Relaxed structures: CsScMo2O8

In CsScMo2O8, one Mo atom in 6 was replaced by V, Ta or W. All runs used one cell of 36 atoms, in which the atoms and the lattice relaxed.

CsScMo2O8 (P-3m1), relaxed in r2SCAN:
{"group": "P-3m1", "cell": {"a": 5.837, "c": 8.078}, "sites": [["Cs", "1a", 0, 0, 0], ["Mo", "2d", "1/3", "2/3", 0.7225], ["O", "2d", "1/3", "2/3", 0.9357], ["O", "6i", 0.1662, 0.3324, 0.6537], ["Sc", "1b", 0, 0, 0.5]]}

CsScMo2O8 (P-3m1), relaxed in r2SCAN+rVV10:
{"group": "P-3m1", "cell": {"a": 5.818, "c": 7.887}, "sites": [["Cs", "1a", 0, 0, 0], ["Mo", "2d", "1/3", "2/3", 0.2715], ["O", "2d", "1/3", "2/3", 0.053], ["O", "6i", 0.1659, 0.3318, 0.3425], ["Sc", "1b", 0, 0, 0.5]]}

V substituting for Mo in CsScMo2O8 (P-3m1), 1 in 6, spin-polarized, relaxed in r2SCAN:
{"group": "R3", "cell": {"a": 10.08, "c": 24.261}, "sites": [["Cs", "9b", 0.0003, 0.6716, 0.6667], ["Mo", "3a", 0, 0, 0.2417], ["Mo", "3a", 0, 0, 0.9084], ["Mo", "9b", 0.0007, 0.3337, 0.7595], ["O", "3a", 0, 0, 0.3127], ["O", "3a", 0, 0, 0.6401], ["O", "3a", 0, 0, 0.9793], ["O", "9b", 0.0016, 0.337, 0.3551], ["O", "9b", 0.0042, 0.8344, 0.2188], ["O", "9b", 0.1618, 0.1618, 0.5492], ["O", "9b", 0.1656, 0.8313, 0.1149], ["O", "9b", 0.1664, 0.6684, 0.5521], ["O", "9b", 0.1667, 0.8323, 0.4489], ["O", "9b", 0.1668, 0.8321, 0.7833], ["Sc", "9b", 0.0021, 0.6668, 0.1675], ["V", "3a", 0, 0, 0.5704]]}

V substituting for Mo in CsScMo2O8 (P-3m1), 1 in 6, spin-polarized, relaxed in PBEsol:
{"group": "R3", "cell": {"a": 10.055, "c": 24.082}, "sites": [["Cs", "9b", 0.0001, 0.6743, 0.3331], ["Mo", "3a", 0, 0, 0.5755], ["Mo", "3a", 0, 0, 0.9089], ["Mo", "9b", 0.0009, 0.3336, 0.4258], ["O", "3a", 0, 0, 0.3073], ["O", "3a", 0, 0, 0.647], ["O", "3a", 0, 0, 0.9805], ["O", "9b", 0.0021, 0.3381, 0.0208], ["O", "9b", 0.0036, 0.8336, 0.8859], ["O", "9b", 0.1627, 0.162, 0.2159], ["O", "9b", 0.1646, 0.8312, 0.7812], ["O", "9b", 0.1658, 0.8319, 0.4498], ["O", "9b", 0.1659, 0.8321, 0.1153], ["O", "9b", 0.1663, 0.6692, 0.2191], ["Sc", "9b", 0.0026, 0.6668, 0.8343], ["V", "3a", 0, 0, 0.2376]]}

V substituting for Mo in CsScMo2O8 (P-3m1), 1 in 6, spin-polarized, relaxed in r2SCAN+rVV10:
{"group": "R3", "cell": {"a": 10.047, "c": 23.682}, "sites": [["Cs", "9b", 0.0002, 0.6715, 0.3333], ["Mo", "3a", 0, 0, 0.5771], ["Mo", "3a", 0, 0, 0.9103], ["Mo", "9b", 0.0008, 0.3338, 0.4241], ["O", "3a", 0, 0, 0.3105], ["O", "3a", 0, 0, 0.6498], ["O", "3a", 0, 0, 0.9831], ["O", "9b", 0.0011, 0.3369, 0.018], ["O", "9b", 0.0015, 0.8327, 0.8867], ["O", "9b", 0.0016, 0.5017, 0.1153], ["O", "9b", 0.0018, 0.5017, 0.7808], ["O", "9b", 0.0019, 0.5029, 0.447], ["O", "9b", 0.1632, 0.1607, 0.2171], ["O", "9b", 0.1677, 0.6713, 0.2201], ["Sc", "9b", 0.0001, 0.6688, 0.1675], ["V", "3a", 0, 0, 0.239]]}

Ta substituting for Mo in CsScMo2O8 (P-3m1), 1 in 6, spin-polarized, relaxed in r2SCAN:
{"group": "R3", "cell": {"a": 10.147, "c": 24.213}, "sites": [["Cs", "9b", 0, 0.661, 0.3337], ["Mo", "3a", 0, 0, 0.5737], ["Mo", "3a", 0, 0, 0.9073], ["Mo", "9b", 0.0008, 0.3336, 0.0924], ["O", "3a", 0, 0, 0.3169], ["O", "3a", 0, 0, 0.6449], ["O", "3a", 0, 0, 0.9785], ["O", "9b", 0.0007, 0.3319, 0.0212], ["O", "9b", 0.0047, 0.8288, 0.2179], ["O", "9b", 0.0097, 0.8387, 0.5507], ["O", "9b", 0.1664, 0.1661, 0.8842], ["O", "9b", 0.1683, 0.3378, 0.7823], ["O", "9b", 0.1686, 0.8307, 0.1157], ["O", "9b", 0.1688, 0.8311, 0.4478], ["Sc", "9b", 0.0008, 0.6673, 0.5001], ["Ta", "3a", 0, 0, 0.2405]]}

Ta substituting for Mo in CsScMo2O8 (P-3m1), 1 in 6, spin-polarized, relaxed in PBEsol:
{"group": "R3", "cell": {"a": 10.121, "c": 24.052}, "sites": [["Cs", "9b", 0.0048, 0.6707, 0.667], ["Mo", "3a", 0, 0, 0.5742], ["Mo", "3a", 0, 0, 0.9076], ["Mo", "9b", 0.0004, 0.3334, 0.0921], ["O", "3a", 0, 0, 0.3173], ["O", "3a", 0, 0, 0.646], ["O", "3a", 0, 0, 0.9794], ["O", "9b", 0.0022, 0.3353, 0.6869], ["O", "9b", 0.0046, 0.8279, 0.2181], ["O", "9b", 0.0094, 0.8381, 0.551], ["O", "9b", 0.1671, 0.6679, 0.5511], ["O", "9b", 0.1684, 0.8304, 0.4475], ["O", "9b", 0.1685, 0.8301, 0.1154], ["O", "9b", 0.169, 0.831, 0.7822], ["Sc", "9b", 0.0001, 0.6664, 0.1669], ["Ta", "3a", 0, 0, 0.241]]}

Ta substituting for Mo in CsScMo2O8 (P-3m1), 1 in 6, spin-polarized, relaxed in r2SCAN+rVV10:
{"group": "R3", "cell": {"a": 10.11, "c": 23.636}, "sites": [["Cs", "9b", 0.006, 0.6727, 0.0004], ["Mo", "3a", 0, 0, 0.2428], ["Mo", "3a", 0, 0, 0.909], ["Mo", "9b", 0.0011, 0.3338, 0.4237], ["O", "3a", 0, 0, 0.3158], ["O", "3a", 0, 0, 0.6544], ["O", "3a", 0, 0, 0.982], ["O", "9b", 0.001, 0.3317, 0.3507], ["O", "9b", 0.0014, 0.8341, 0.219], ["O", "9b", 0.0072, 0.8299, 0.5525], ["O", "9b", 0.0127, 0.84, 0.8852], ["O", "9b", 0.1688, 0.8299, 0.7796], ["O", "9b", 0.1689, 0.3391, 0.1145], ["O", "9b", 0.169, 0.8295, 0.4477], ["Sc", "9b", 0.0009, 0.6672, 0.8335], ["Ta", "3a", 0, 0, 0.576]]}

W substituting for Mo in CsScMo2O8 (P-3m1), 1 in 6, relaxed in r2SCAN:
{"group": "R3", "cell": {"a": 10.116, "c": 24.242}, "sites": [["Cs", "9b", 0.0003, 0.667, 0.0001], ["Mo", "3a", 0, 0, 0.2407], ["Mo", "3a", 0, 0, 0.9074], ["Mo", "9b", 0, 0.3332, 0.4259], ["O", "3a", 0, 0, 0.3118], ["O", "3a", 0, 0, 0.6458], ["O", "3a", 0, 0, 0.9785], ["O", "9b", 0.0001, 0.5004, 0.7823], ["O", "9b", 0.0002, 0.5005, 0.4486], ["O", "9b", 0.0002, 0.5006, 0.1155], ["O", "9b", 0.0005, 0.8332, 0.8845], ["O", "9b", 0.0009, 0.334, 0.0215], ["O", "9b", 0.1654, 0.6667, 0.2179], ["O", "9b", 0.1668, 0.6676, 0.8845], ["Sc", "9b", 0, 0.6661, 0.4999], ["W", "3a", 0, 0, 0.5741]]}

W substituting for Mo in CsScMo2O8 (P-3m1), 1 in 6, relaxed in PBEsol:
{"group": "R3", "cell": {"a": 10.092, "c": 24.066}, "sites": [["Cs", "9b", 0.0005, 0.6671, 0.6668], ["Mo", "3a", 0, 0, 0.5744], ["Mo", "3a", 0, 0, 0.9078], ["Mo", "9b", 0, 0.3331, 0.0921], ["O", "3a", 0, 0, 0.3136], ["O", "3a", 0, 0, 0.6461], ["O", "3a", 0, 0, 0.9794], ["O", "9b", 0.0001, 0.5009, 0.4487], ["O", "9b", 0.0001, 0.501, 0.1149], ["O", "9b", 0.0002, 0.5011, 0.7819], ["O", "9b", 0.0006, 0.8328, 0.5514], ["O", "9b", 0.001, 0.334, 0.6872], ["O", "9b", 0.1646, 0.6667, 0.8849], ["O", "9b", 0.1663, 0.6676, 0.5514], ["Sc", "9b", 0, 0.6661, 0.1666], ["W", "3a", 0, 0, 0.2412]]}

W substituting for Mo in CsScMo2O8 (P-3m1), 1 in 6, relaxed in r2SCAN+rVV10:
{"group": "R3", "cell": {"a": 10.082, "c": 23.661}, "sites": [["Cs", "9b", 0.0006, 0.6672, 0.6668], ["Mo", "3a", 0, 0, 0.5761], ["Mo", "3a", 0, 0, 0.9095], ["Mo", "9b", 0.0001, 0.3332, 0.0905], ["O", "3a", 0, 0, 0.3163], ["O", "3a", 0, 0, 0.6489], ["O", "3a", 0, 0, 0.9823], ["O", "9b", 0.0001, 0.5006, 0.4476], ["O", "9b", 0.0001, 0.5007, 0.1139], ["O", "9b", 0.0002, 0.5009, 0.7809], ["O", "9b", 0.0006, 0.833, 0.5524], ["O", "9b", 0.0008, 0.3339, 0.6843], ["O", "9b", 0.1651, 0.6667, 0.8858], ["O", "9b", 0.1664, 0.6675, 0.5524], ["Sc", "9b", 0.0005, 0.6672, 0.4999], ["W", "3a", 0, 0, 0.2428]]}
